Relaxed structures from a DFT study of W on Te's site in free-standing monolayer 2H-WTe2

They can include metastable forms and reference structures, such as a clean host or a free molecule. Learned potentials proposed many of the starting structures, and made any amorphous part.

A slab (Te71W37, charge -2, net moment 2 μB), relaxed in r2SCAN+rVV10:
108
Lattice="21.2283 0 0 -10.6142 18.3843 0 0 0 20" pbc="T T F"
Te -1.812 5.313 8.038
Te -8.688 17.223 8.037
Te -0.106 1.981 8.29
Te 3.45 2.015 8.339
Te 7.05 2.036 8.323
Te 17.681 2.041 8.277
Te 14.16 2.053 8.337
Te 1.702 5.044 8.339
Te 12.356 5.097 8.326
Te 15.911 5.124 8.303
Te -3.559 8.247 8.261
Te 0.015 8.218 8.314
Te 3.519 8.152 8.323
Te 10.582 8.152 8.339
Te 14.131 8.175 8.296
Te -5.289 11.245 8.294
Te 8.824 11.216 8.326
Te 12.376 11.214 8.295
Te -1.744 11.272 8.287
Te 1.787 11.258 8.319
Te -7.02 14.243 8.261
Te -3.493 14.301 8.287
Te 0.032 14.317 8.336
Te 3.563 14.309 8.35
Te 7.09 14.301 8.336
Te 10.624 14.281 8.303
Te -5.258 17.352 8.314
Te -1.74 17.367 8.319
Te 1.79 17.379 8.349
Te 5.297 17.357 8.3
Te 8.84 17.356 8.277
Te 10.601 2.045 8.361
Te 5.238 5.067 8.378
Te 8.803 5.091 8.352
Te 7.041 8.143 8.352
Te 5.303 11.223 8.361
W -1.84 3.414 9.925
W -10.346 18.148 9.925
W -0.131 6.125 10.043
W -3.506 6.202 10.037
W -8.766 15.312 10.037
W -7.143 18.271 10.043
W 7.118 0.005 10.12
W 14.19 0.005 10.139
W 1.587 2.959 10.148
W 5.265 2.987 10.131
W 8.802 3.048 10.146
W 12.391 3.071 10.136
W 15.957 3.081 10.092
W 3.45 6.13 10.131
W 10.593 6.108 10.135
W 14.128 6.146 10.098
W -1.793 9.242 10.078
W 1.795 9.226 10.12
W 5.272 9.162 10.146
W 8.817 9.183 10.135
W 12.375 9.188 10.106
W 15.907 9.208 10.085
W 10.618 12.227 10.098
W 14.159 12.236 10.085
W -3.511 12.272 10.093
W 0.012 12.262 10.117
W 3.531 12.265 10.141
W 7.086 12.26 10.136
W -5.275 15.275 10.078
W -1.758 15.327 10.117
W 1.794 15.335 10.14
W 8.877 15.343 10.092
W 5.331 15.35 10.139
W 0.005 18.374 10.141
W 7.025 18.355 10.109
W 7.036 6.105 10.15
W -0.554 1.723 11.194
Te -0.024 8.171 11.847
Te -5.319 17.342 11.847
Te 3.393 1.943 11.881
Te 7.033 2.016 11.947
Te 10.61 2.045 11.925
Te 14.206 2.071 11.916
Te 17.831 2.091 11.861
Te 1.611 5.031 11.881
Te 5.217 5.055 11.908
Te 8.815 5.093 11.939
Te 12.388 5.114 11.923
Te 15.954 5.15 11.85
Te -1.809 5.189 11.924
Te 3.494 8.147 11.947
Te -3.546 8.202 11.874
Te 7.049 8.151 11.939
Te 10.606 8.166 11.913
Te 14.151 8.179 11.897
Te -5.295 11.242 11.882
Te -1.767 11.246 11.904
Te 1.764 11.245 11.935
Te 5.307 11.23 11.925
Te 8.854 11.236 11.923
Te 12.39 11.23 11.897
Te -7.053 14.276 11.874
Te -3.527 14.295 11.905
Te 0.011 14.305 11.915
Te 3.566 14.311 11.933
Te 7.128 14.331 11.916
Te 10.668 14.306 11.851
Te -8.793 17.288 11.924
Te -1.763 17.353 11.934
Te 1.794 17.381 11.934
Te 8.958 17.462 11.86
Te 5.327 17.374 11.963

A slab (Te71W37, charge -2), relaxed in r2SCAN+rVV10:
108
Lattice="21.2283 0 0 -10.6142 18.3843 0 0 0 20" pbc="T T F"
Te -1.809 5.322 8.04
Te -8.673 17.22 8.032
Te 17.648 2.031 8.236
Te -3.563 8.26 8.243
Te -0.122 1.979 8.32
Te 7.046 2.035 8.324
Te 14.139 2.051 8.319
Te 12.351 5.099 8.322
Te 15.914 5.117 8.339
Te 3.518 8.149 8.329
Te 0.014 8.214 8.335
Te 14.128 8.176 8.292
Te -5.29 11.245 8.307
Te 8.822 11.215 8.327
Te 12.374 11.214 8.291
Te -1.744 11.27 8.289
Te 1.786 11.253 8.323
Te -7.014 14.235 8.251
Te -3.494 14.301 8.287
Te 0.026 14.313 8.349
Te 7.083 14.293 8.321
Te 10.621 14.29 8.333
Te -5.257 17.351 8.33
Te -1.745 17.367 8.323
Te 1.78 17.373 8.348
Te 8.824 17.352 8.257
Te 3.445 2.025 8.371
Te 10.596 2.047 8.385
Te 1.713 5.036 8.361
Te 5.246 5.071 8.394
Te 8.801 5.093 8.358
Te 7.042 8.142 8.357
Te 10.58 8.153 8.353
Te 5.303 11.221 8.385
Te 3.555 14.305 8.352
Te 5.29 17.355 8.351
W -1.907 3.406 9.903
W -10.353 18.114 9.91
W -3.477 6.239 10.035
W -8.73 15.323 10.037
W -7.153 18.269 10.049
W 7.124 0.012 10.128
W 14.149 0.03 10.142
W 17.686 0.016 10.107
W 5.286 2.993 10.148
W 15.94 3.019 10.093
W 12.409 3.08 10.142
W -0.127 6.106 10.051
W 3.462 6.14 10.148
W 10.594 6.1 10.141
W 14.105 6.157 10.098
W -1.817 9.243 10.081
W 1.802 9.228 10.129
W 8.81 9.189 10.142
W 12.384 9.195 10.109
W 15.909 9.195 10.086
W 0.011 12.249 10.123
W 10.619 12.209 10.1
W 14.148 12.24 10.087
W -3.503 12.276 10.096
W 3.516 12.271 10.149
W 7.101 12.277 10.143
W -5.28 15.258 10.081
W -1.769 15.33 10.123
W 1.791 15.335 10.146
W 5.336 15.309 10.144
W 8.829 15.359 10.095
W 0.003 18.356 10.148
W 1.566 2.955 10.195
W 8.782 3.054 10.155
W 7.043 6.112 10.162
W 5.271 9.146 10.157
W -0.581 1.711 11.127
Te 15.959 5.14 11.809
Te -0.032 8.167 11.841
Te 10.664 14.317 11.819
Te -5.32 17.336 11.845
Te 3.405 1.945 11.89
Te 10.609 2.046 11.915
Te 14.191 2.069 11.941
Te 17.827 2.087 11.875
Te 1.622 5.04 11.9
Te 5.228 5.061 11.922
Te 12.388 5.118 11.935
Te -1.816 5.179 11.912
Te -3.552 8.209 11.893
Te 10.608 8.168 11.91
Te 14.151 8.18 11.904
Te -5.297 11.24 11.873
Te -1.769 11.243 11.911
Te 1.761 11.243 11.948
Te 5.309 11.232 11.917
Te 8.857 11.237 11.932
Te 12.39 11.231 11.906
Te -7.05 14.27 11.886
Te -3.53 14.293 11.913
Te 0.004 14.301 11.914
Te 3.558 14.31 11.945
Te 7.124 14.328 11.941
Te -8.796 17.285 11.924
Te -1.766 17.351 11.946
Te 1.787 17.375 11.946
Te 5.323 17.376 11.915
Te 8.954 17.48 11.857
Te 7.037 2.013 11.968
Te 8.817 5.096 11.952
Te 3.493 8.152 11.966
Te 7.053 8.154 11.954

A slab (Te71W37, charge -2, net moment 2 μB), relaxed in r2SCAN+rVV10:
108
Lattice="21.2283 0 0 -10.6142 18.3843 0 0 0 20" pbc="T T F"
Te 3.739 1.976 8.033
Te 17.489 1.976 8.033
Te 7.151 2.022 8.262
Te 10.614 2.022 8.283
Te 14.077 2.022 8.263
Te 0 2.161 8.282
Te -1.77 5.108 8.279
Te 1.77 5.108 8.278
Te 5.327 5.107 8.292
Te 8.859 5.123 8.293
Te 12.369 5.123 8.293
Te 15.9 5.107 8.292
Te -3.542 8.155 8.334
Te 0 8.186 8.284
Te 3.542 8.155 8.334
Te 7.081 8.198 8.323
Te 10.614 8.208 8.33
Te 14.147 8.197 8.324
Te -1.773 11.207 8.347
Te 1.773 11.207 8.346
Te 12.376 11.279 8.35
Te -7.084 14.323 8.322
Te -3.527 14.271 8.316
Te 0 14.261 8.326
Te 3.526 14.271 8.317
Te 7.083 14.324 8.322
Te -5.272 17.324 8.303
Te -1.749 17.323 8.285
Te 1.748 17.323 8.285
Te 5.271 17.324 8.303
Te -8.862 17.452 8.336
Te 8.861 17.453 8.338
Te -5.315 11.243 8.35
Te 5.315 11.243 8.35
Te 8.852 11.279 8.35
Te 10.614 14.378 8.369
W 2.105 2.937 9.923
W 19.123 2.934 9.924
W 3.61 0.112 10.039
W 17.615 0.113 10.039
W 5.35 3.008 10.033
W 15.879 3.009 10.034
W 0.001 0.211 10.142
W 8.872 3.065 10.081
W 12.355 3.066 10.082
W 3.541 6.083 10.086
W 7.098 6.136 10.093
W 10.614 6.142 10.102
W 14.13 6.135 10.094
W 17.686 6.083 10.087
W 0.001 6.202 10.102
W -1.749 9.153 10.133
W 1.748 9.154 10.133
W 5.308 9.185 10.131
W 8.843 9.217 10.13
W 12.384 9.217 10.13
W 15.921 9.185 10.131
W 0 12.232 10.135
W -7.079 12.296 10.141
W -3.532 12.254 10.136
W 3.531 12.253 10.136
W 7.079 12.297 10.141
W 10.614 12.308 10.146
W -5.29 15.286 10.115
W -1.765 15.303 10.113
W 1.764 15.304 10.113
W 5.29 15.287 10.115
W -8.805 15.393 10.127
W 8.804 15.392 10.127
W -3.489 18.374 10.073
W 0 18.36 10.089
W 3.488 18.374 10.074
W -0.001 2.672 11.196
Te -1.738 4.957 11.849
Te 1.737 4.957 11.85
Te -5.294 17.381 11.849
Te 3.631 2.033 11.922
Te 7.106 2.034 11.865
Te 10.614 2.028 11.885
Te 14.122 2.035 11.865
Te 17.596 2.033 11.923
Te 5.328 5.057 11.853
Te 8.853 5.103 11.89
Te 12.375 5.103 11.891
Te 15.9 5.057 11.854
Te -3.534 8.107 11.907
Te 3.534 8.108 11.907
Te 7.079 8.162 11.915
Te 10.614 8.18 11.913
Te 14.149 8.162 11.915
Te -5.31 11.235 11.925
Te -1.772 11.203 11.926
Te 1.772 11.204 11.926
Te 5.31 11.235 11.925
Te 8.848 11.267 11.932
Te 12.38 11.267 11.932
Te -7.074 14.348 11.938
Te -3.526 14.297 11.928
Te 0 14.285 11.915
Te 3.526 14.297 11.927
Te 7.074 14.348 11.939
Te 10.614 14.402 11.909
Te -1.761 17.355 11.898
Te 1.76 17.355 11.898
Te 5.293 17.381 11.85
Te -8.83 17.538 11.874
Te 8.829 17.539 11.873
Te 0 8.151 11.967

A slab (Te71W37, charge -2), relaxed in HSE06:
108
Lattice="21.1208 0 0 -10.5604 18.2912 0 0 0 20" pbc="T T F"
Te -1.805 5.293 8.02
Te -8.64 17.13 8.02
Te 5.248 17.256 8.242
Te -0.088 1.981 8.28
Te 3.444 1.995 8.312
Te 7.017 2.028 8.306
Te 10.55 2.035 8.326
Te 14.098 2.039 8.325
Te 17.616 2.026 8.294
Te 1.689 5.034 8.312
Te 5.212 5.042 8.347
Te 8.76 5.066 8.33
Te 12.297 5.069 8.311
Te 15.829 5.095 8.268
Te 3.505 8.112 8.306
Te 7.007 8.102 8.331
Te 10.528 8.111 8.309
Te 14.059 8.132 8.277
Te -3.54 8.202 8.251
Te 0.015 8.187 8.276
Te -5.264 11.187 8.261
Te -1.738 11.217 8.265
Te 1.777 11.202 8.299
Te 5.277 11.168 8.326
Te 8.779 11.163 8.311
Te 12.312 11.158 8.277
Te -6.988 14.173 8.251
Te -3.476 14.226 8.265
Te 0.031 14.245 8.304
Te 3.543 14.233 8.331
Te 7.055 14.238 8.325
Te 10.567 14.209 8.268
Te -5.224 17.259 8.276
Te -1.731 17.278 8.298
Te 1.777 17.292 8.331
Te 8.803 17.291 8.294
W -1.783 3.42 9.917
W -10.251 18.085 9.917
W -0.133 6.128 10.019
W -3.51 6.155 10.017
W -8.745 15.222 10.017
W -7.082 18.161 10.019
W 10.562 0.002 10.115
W 1.607 2.96 10.108
W 5.236 2.982 10.105
W 8.772 3.032 10.12
W 12.319 3.045 10.112
W 15.876 3.09 10.073
W 3.44 6.093 10.105
W 6.996 6.071 10.124
W 10.538 6.086 10.11
W 14.072 6.109 10.075
W 5.252 9.13 10.12
W 8.78 9.132 10.11
W 12.305 9.136 10.081
W -1.768 9.197 10.052
W 1.775 9.176 10.092
W 15.822 9.172 10.061
W -3.503 12.204 10.067
W 0.009 12.209 10.09
W 3.523 12.195 10.115
W 7.037 12.195 10.112
W 10.567 12.18 10.075
W 14.095 12.164 10.061
W -5.241 15.21 10.052
W -1.743 15.244 10.09
W 1.775 15.252 10.114
W 5.292 15.289 10.116
W 8.854 15.253 10.073
W 6.915 18.219 10.091
W -3.487 18.289 10.092
W 3.566 18.279 10.116
W -0.521 1.731 11.195
Te 3.384 1.925 11.849
Te 17.75 2.076 11.817
Te 1.599 5.018 11.848
Te 15.87 5.125 11.847
Te -0.022 8.142 11.834
Te -3.528 8.162 11.837
Te -7.017 14.203 11.837
Te 10.614 14.23 11.846
Te -5.282 17.25 11.833
Te 8.913 17.383 11.817
Te 7 2.007 11.91
Te 10.557 2.034 11.908
Te 14.137 2.056 11.882
Te 5.193 5.031 11.887
Te 8.771 5.067 11.909
Te 12.327 5.086 11.889
Te -1.798 5.183 11.907
Te 3.478 8.108 11.91
Te 7.014 8.111 11.909
Te 10.552 8.125 11.893
Te 14.079 8.138 11.867
Te -5.269 11.184 11.864
Te -1.76 11.192 11.874
Te 1.754 11.189 11.901
Te 5.28 11.174 11.908
Te 8.808 11.181 11.89
Te 12.328 11.172 11.867
Te -3.508 14.22 11.874
Te 0.009 14.232 11.894
Te 3.543 14.234 11.902
Te 7.088 14.263 11.882
Te -8.731 17.192 11.907
Te -1.755 17.264 11.902
Te 1.777 17.291 11.902
Te 5.272 17.27 11.98

A slab (Te71W37, charge +1, net moment 1 μB), relaxed in HSE06:
108
Lattice="21.1208 0 0 -10.5604 18.2912 0 0 0 20" pbc="T T F"
Te -1.789 5.263 8.078
Te -8.643 17.154 8.064
Te 17.519 2.009 8.162
Te -3.542 8.204 8.239
Te -6.984 14.167 8.241
Te 8.742 17.233 8.179
Te 3.454 2.023 8.312
Te 7.014 2.036 8.329
Te 10.54 2.037 8.34
Te 14.069 2.055 8.331
Te 1.72 5.021 8.313
Te 8.763 5.07 8.34
Te 12.281 5.076 8.304
Te 15.814 5.105 8.277
Te 3.511 8.103 8.333
Te 7.011 8.105 8.338
Te 10.525 8.111 8.318
Te 14.053 8.134 8.281
Te 0.015 8.167 8.307
Te -5.266 11.184 8.275
Te -1.736 11.208 8.285
Te 1.781 11.192 8.318
Te 5.276 11.16 8.342
Te 8.776 11.151 8.308
Te 12.31 11.154 8.279
Te -3.479 14.229 8.282
Te 0.031 14.242 8.325
Te 3.543 14.232 8.338
Te 7.059 14.213 8.329
Te 10.57 14.196 8.275
Te -5.233 17.266 8.304
Te -1.735 17.284 8.319
Te 1.774 17.29 8.333
Te 5.271 17.273 8.307
Te -0.107 1.97 8.366
Te 5.236 5.056 8.36
W 19.134 3.307 9.883
W 10.706 17.971 9.879
W -0.062 6.076 10.048
W -3.52 6.168 10.021
W -8.737 15.213 10.019
W -7.084 18.24 10.044
W 7.062 0.003 10.115
W 10.572 0.003 10.132
W 14.112 0.013 10.121
W 17.613 0.032 10.067
W 1.655 2.983 10.148
W 5.223 3.001 10.129
W 8.769 3.042 10.138
W 12.307 3.068 10.124
W 15.901 3.067 10.07
W 3.449 6.067 10.131
W 7.01 6.082 10.143
W 10.541 6.085 10.122
W 14.05 6.104 10.081
W 5.261 9.123 10.14
W 8.778 9.135 10.123
W 12.303 9.139 10.09
W -1.788 9.172 10.07
W 1.772 9.161 10.117
W 15.83 9.156 10.069
W -3.505 12.202 10.082
W 0.015 12.199 10.11
W 3.528 12.199 10.133
W 7.049 12.182 10.126
W 10.556 12.17 10.081
W 14.084 12.175 10.069
W -5.264 15.204 10.069
W -1.748 15.248 10.11
W 1.786 15.26 10.129
W 5.314 15.269 10.122
W 8.851 15.286 10.071
W -0.508 1.735 11.115
Te 15.858 5.126 11.837
Te 10.612 14.225 11.839
Te 3.411 1.95 11.904
Te 7.001 2.015 11.931
Te 10.554 2.038 11.926
Te 14.125 2.073 11.888
Te 17.706 2.06 11.886
Te 1.635 5.019 11.908
Te 5.222 5.046 11.92
Te -1.809 5.131 11.854
Te 8.78 5.074 11.933
Te 12.318 5.095 11.917
Te -0.029 8.123 11.853
Te 3.486 8.103 11.931
Te 7.024 8.117 11.936
Te 10.554 8.127 11.907
Te 14.075 8.137 11.877
Te -3.537 8.153 11.868
Te -5.276 11.179 11.87
Te -1.762 11.182 11.89
Te 1.759 11.184 11.924
Te 5.284 11.172 11.927
Te 8.812 11.173 11.914
Te 12.324 11.171 11.88
Te -7.025 14.199 11.863
Te -3.515 14.22 11.891
Te 0.012 14.232 11.909
Te 3.552 14.242 11.922
Te 7.102 14.253 11.892
Te -8.771 17.207 11.861
Te -5.295 17.25 11.851
Te -1.754 17.269 11.921
Te 1.786 17.294 11.926
Te 5.324 17.304 11.91
Te 8.879 17.375 11.866

A slab (Te71W37, charge +1, net moment 1 μB), relaxed in HSE06:
108
Lattice="21.1208 0 0 -10.5604 18.2912 0 0 0 20" pbc="T T F"
Te 3.565 2.011 8.103
Te 17.558 2.01 8.104
Te -1.763 5.13 8.102
Te 1.763 5.129 8.105
Te -8.76 17.249 8.106
Te 8.759 17.248 8.103
Te 7.057 2.033 8.21
Te 14.064 2.033 8.209
Te 8.804 5.082 8.222
Te 12.316 5.082 8.221
Te -3.529 8.144 8.209
Te 3.529 8.144 8.21
Te 7.043 8.133 8.222
Te 14.077 8.133 8.221
Te -1.76 11.187 8.219
Te 1.76 11.187 8.22
Te 8.799 11.174 8.223
Te 12.321 11.175 8.222
Te -7.033 14.213 8.21
Te -3.513 14.223 8.219
Te 3.513 14.223 8.22
Te 7.033 14.212 8.211
Te -1.753 17.271 8.219
Te 1.753 17.271 8.219
Te 0 2.032 8.303
Te 10.56 2.032 8.346
Te 5.279 5.08 8.338
Te 15.842 5.08 8.336
Te 0 8.142 8.342
Te 10.56 8.13 8.345
Te -5.28 11.179 8.346
Te 5.28 11.178 8.347
Te 0 14.227 8.347
Te 10.56 14.229 8.338
Te -5.27 17.269 8.343
Te 5.27 17.269 8.343
W 1.934 3.148 9.93
W 19.188 3.149 9.93
W 10.559 18.092 9.931
W 3.39 0.078 10.001
W 7.131 0.056 10.05
W 13.99 0.056 10.049
W 17.732 0.075 10.001
W 5.258 2.925 10.026
W 15.863 2.925 10.025
W -0.001 5.947 10
W -3.402 6.14 10.025
W 3.402 6.14 10.027
W -1.853 9.197 10.049
W 1.853 9.197 10.05
W -8.704 15.324 10.027
W 8.704 15.324 10.027
W 8.716 3.098 10.059
W 12.406 3.097 10.058
W 10.561 6.005 10.062
W 7.124 6.146 10.053
W 13.997 6.146 10.051
W 5.28 9.048 10.06
W 15.841 9.048 10.058
W 8.72 9.192 10.063
W 12.401 9.193 10.062
W 0 12.099 10.061
W 10.56 12.098 10.054
W -3.437 12.242 10.061
W 3.437 12.243 10.062
W 7.125 12.243 10.06
W 13.996 12.244 10.059
W -5.283 15.137 10.05
W 5.283 15.137 10.051
W -1.843 15.291 10.061
W 1.843 15.291 10.061
W 0 18.196 10.061
W 0 2.032 11.178
Te 5.261 5.07 11.737
Te 15.86 5.07 11.736
Te 0 8.096 11.729
Te 10.56 14.249 11.738
Te -5.309 17.292 11.73
Te 5.309 17.293 11.73
Te 10.561 2.035 11.776
Te 10.561 8.13 11.782
Te -5.282 11.177 11.775
Te 5.281 11.177 11.777
Te 0 14.227 11.778
Te 3.466 2.027 11.862
Te 7.021 2.036 11.884
Te 14.101 2.036 11.884
Te 17.656 2.027 11.86
Te -1.728 5.038 11.86
Te 1.727 5.037 11.859
Te 8.796 5.082 11.896
Te 12.326 5.082 11.895
Te -3.513 8.111 11.883
Te 3.512 8.11 11.885
Te 7.038 8.125 11.897
Te 14.083 8.125 11.895
Te -1.76 11.172 11.896
Te 1.759 11.172 11.897
Te 8.803 11.182 11.897
Te 12.318 11.182 11.896
Te -7.053 14.242 11.885
Te -3.525 14.23 11.897
Te 3.525 14.23 11.898
Te 7.053 14.242 11.886
Te -8.822 17.326 11.86
Te -1.765 17.278 11.897
Te 1.765 17.278 11.897
Te 8.822 17.325 11.862

A slab (Te71W37, charge +1, net moment 1 μB), relaxed in HSE06:
108
Lattice="21.1208 0 0 -10.5604 18.2912 0 0 0 20" pbc="T T F"
Te 3.563 2.01 8.107
Te 17.556 2.01 8.107
Te -1.766 5.129 8.107
Te 1.762 5.129 8.106
Te -8.762 17.246 8.108
Te 8.759 17.247 8.108
Te 7.056 2.032 8.213
Te 14.064 2.032 8.214
Te 8.803 5.081 8.224
Te 12.316 5.081 8.224
Te -3.53 8.143 8.213
Te 3.528 8.143 8.213
Te 7.041 8.132 8.224
Te 14.077 8.132 8.224
Te -1.761 11.186 8.224
Te 1.759 11.186 8.224
Te 8.798 11.174 8.224
Te 12.32 11.174 8.224
Te -7.034 14.211 8.213
Te -3.514 14.222 8.224
Te 3.512 14.222 8.224
Te 7.032 14.212 8.214
Te -1.754 17.27 8.224
Te 1.752 17.27 8.224
Te -0.001 2.032 8.303
Te 10.56 2.031 8.337
Te 5.276 5.078 8.33
Te 15.842 5.078 8.331
Te -0.002 8.14 8.336
Te 10.559 8.129 8.334
Te -5.281 11.178 8.337
Te 5.278 11.178 8.337
Te -0.001 14.226 8.339
Te 10.559 14.229 8.331
Te -5.272 17.268 8.337
Te 5.27 17.269 8.337
W 1.929 3.146 9.932
W 19.19 3.146 9.933
W 10.559 18.095 9.934
W 3.395 0.071 10.001
W 17.724 0.071 10.002
W 5.257 2.932 10.026
W 15.862 2.932 10.027
W -0.001 5.954 10
W -3.411 6.136 10.027
W 3.408 6.136 10.026
W -8.712 15.318 10.027
W 8.71 15.319 10.028
W 7.121 0.05 10.05
W 13.997 0.051 10.051
W 8.723 3.091 10.058
W 12.396 3.092 10.058
W 10.559 6.013 10.06
W 7.114 6.14 10.051
W 14.004 6.139 10.051
W 5.279 9.058 10.058
W 15.839 9.057 10.058
W -1.847 9.191 10.05
W 1.844 9.191 10.05
W 8.727 9.186 10.06
W 12.39 9.186 10.06
W -0.001 12.108 10.062
W 10.559 12.107 10.052
W -3.448 12.236 10.062
W 3.445 12.236 10.062
W 7.115 12.238 10.058
W 14.004 12.237 10.058
W -5.285 15.144 10.051
W 5.283 15.145 10.051
W -1.835 15.285 10.062
W 1.833 15.285 10.062
W -0.001 18.205 10.062
W 0 2.033 11.183
Te 5.26 5.069 11.744
Te 15.859 5.069 11.745
Te -0.002 8.094 11.737
Te 10.559 14.248 11.745
Te -5.312 17.291 11.738
Te 5.309 17.292 11.738
Te 10.559 2.034 11.784
Te 10.559 8.128 11.788
Te -5.283 11.176 11.784
Te 5.281 11.176 11.784
Te -0.001 14.226 11.787
Te 3.465 2.025 11.86
Te 7.02 2.035 11.881
Te 14.099 2.036 11.882
Te 17.653 2.025 11.861
Te -1.73 5.039 11.859
Te 1.726 5.037 11.859
Te 8.794 5.081 11.89
Te 12.324 5.081 11.891
Te -3.516 8.111 11.881
Te 3.513 8.11 11.881
Te 7.037 8.124 11.89
Te 14.081 8.124 11.89
Te -1.761 11.172 11.893
Te 1.758 11.172 11.893
Te 8.802 11.181 11.891
Te 12.316 11.18 11.891
Te -7.054 14.239 11.882
Te -3.526 14.229 11.893
Te 3.524 14.229 11.894
Te 7.052 14.24 11.882
Te -8.822 17.322 11.86
Te -1.766 17.277 11.893
Te 1.764 17.277 11.894
Te 8.82 17.324 11.861

A slab (Te71W37, net moment 2 μB), relaxed in HSE06:
108
Lattice="21.1208 0 0 -10.5604 18.2912 0 0 0 20" pbc="T T F"
Te 3.568 2.012 8.078
Te 1.757 5.167 8.083
Te -8.751 17.236 8.07
Te 8.718 17.229 8.076
Te 7.058 2.028 8.207
Te 14.079 2.035 8.229
Te 17.601 2.035 8.159
Te -1.762 5.081 8.158
Te 8.804 5.077 8.228
Te 12.323 5.078 8.24
Te -3.525 8.128 8.227
Te 7.04 8.129 8.217
Te 14.082 8.125 8.239
Te 3.525 8.165 8.189
Te -1.767 11.185 8.228
Te 1.748 11.193 8.217
Te 8.798 11.175 8.216
Te 12.324 11.173 8.226
Te -7.026 14.208 8.204
Te -3.516 14.225 8.226
Te 3.5 14.228 8.217
Te 7.008 14.201 8.187
Te -1.757 17.271 8.227
Te 1.75 17.276 8.229
Te 0.044 2 8.346
Te 10.56 2.031 8.399
Te 5.267 5.067 8.387
Te 15.848 5.075 8.386
Te -0.008 8.142 8.377
Te 10.561 8.127 8.387
Te -5.28 11.176 8.397
Te 5.272 11.181 8.377
Te -0.009 14.231 8.389
Te 10.563 14.242 8.386
Te -5.285 17.278 8.407
Te 5.266 17.276 8.382
W 1.998 3.197 9.901
W 10.553 17.99 9.888
W 3.319 0.112 10.008
W 17.754 0.075 10.015
W 5.254 2.854 10.036
W 19.256 3.111 10.014
W 0.008 5.932 10.015
W 3.363 6.193 10.021
W 8.633 15.329 10.018
W -8.642 15.359 10.033
W 7.166 0.081 10.069
W 13.964 0.067 10.071
W 15.866 2.908 10.06
W 8.677 3.109 10.078
W 12.433 3.107 10.085
W 10.558 5.974 10.081
W -3.389 6.144 10.059
W 7.148 6.161 10.061
W 13.983 6.152 10.081
W 5.273 9.02 10.06
W 15.844 9.017 10.083
W -1.875 9.211 10.07
W 1.876 9.218 10.054
W 8.688 9.208 10.069
W 12.425 9.206 10.08
W -0.006 12.074 10.075
W 10.558 12.064 10.059
W -3.412 12.261 10.082
W 3.403 12.261 10.067
W 7.144 12.261 10.06
W 13.965 12.267 10.076
W -5.29 15.091 10.067
W 5.275 15.102 10.055
W -1.875 15.308 10.081
W 1.861 15.306 10.076
W -0.005 18.161 10.083
W 0.192 1.897 11.19
Te 5.241 5.063 11.695
Te 0.005 8.099 11.72
Te 10.555 14.266 11.689
Te -5.334 17.304 11.697
Te 5.311 17.285 11.718
Te 10.554 2.033 11.769
Te 15.865 5.066 11.755
Te 10.553 8.133 11.769
Te -5.286 11.181 11.767
Te 5.277 11.178 11.75
Te -0.005 14.228 11.769
Te 3.425 2.039 11.889
Te 7.009 2.035 11.922
Te 14.107 2.03 11.92
Te 17.681 2.019 11.894
Te -1.71 5.022 11.893
Te 1.741 5.048 11.863
Te 8.785 5.083 11.921
Te 12.323 5.08 11.928
Te -3.506 8.107 11.918
Te 3.511 8.123 11.904
Te 7.029 8.126 11.911
Te 14.082 8.126 11.927
Te -1.761 11.173 11.925
Te 1.757 11.174 11.915
Te 8.797 11.187 11.911
Te 12.31 11.187 11.919
Te -7.059 14.248 11.921
Te -3.53 14.234 11.929
Te 3.521 14.229 11.916
Te 7.041 14.235 11.905
Te -8.853 17.347 11.887
Te -1.773 17.277 11.93
Te 1.763 17.275 11.926
Te 8.822 17.305 11.862
